Relaxed structures: Ta2GeO2

In a sheet of Ta2GeO2, every Ta atom was replaced by Ti, Mn or Mo. Each began in the structure of Ta2GeO2, and the atoms and the in-plane lattice relaxed within its symmetry.

A sheet of Mn2GeO2, spin-polarized, unstable to distortion according to a learned potential, relaxed in PBEsol (GPAW):
5
Lattice="3.4024 0 0 0 3.4024 0 0 0 19.6035" pbc="T T F"
O 0 0 7.649
Mn 0 1.701 8.097
Ge 1.701 1.701 9.802
Mn 1.701 0 11.507
O 0 0 11.955

A sheet of Mo2GeO2, unstable to distortion according to a learned potential, relaxed in PBEsol (GPAW):
5
Lattice="3.2161 0 0 0 3.2161 0 0 0 19.869" pbc="T T F"
O 0 0 7.076
Mo 0 1.608 7.967
Ge 1.608 1.608 9.934
Mo 1.608 0 11.902
O 0 0 12.793

A sheet of Ti2GeO2, held on the lattice of Ta2GeO2, relaxed in PBEsol (GPAW):
5
Lattice="3.0094 0 0 0 3.0094 0 0 0 19.3166" pbc="T T F"
O 0 0 6.452
Ti 0 1.505 7.423
Ge 1.505 1.505 9.658
Ti 1.505 0 11.894
O 0 0 12.865
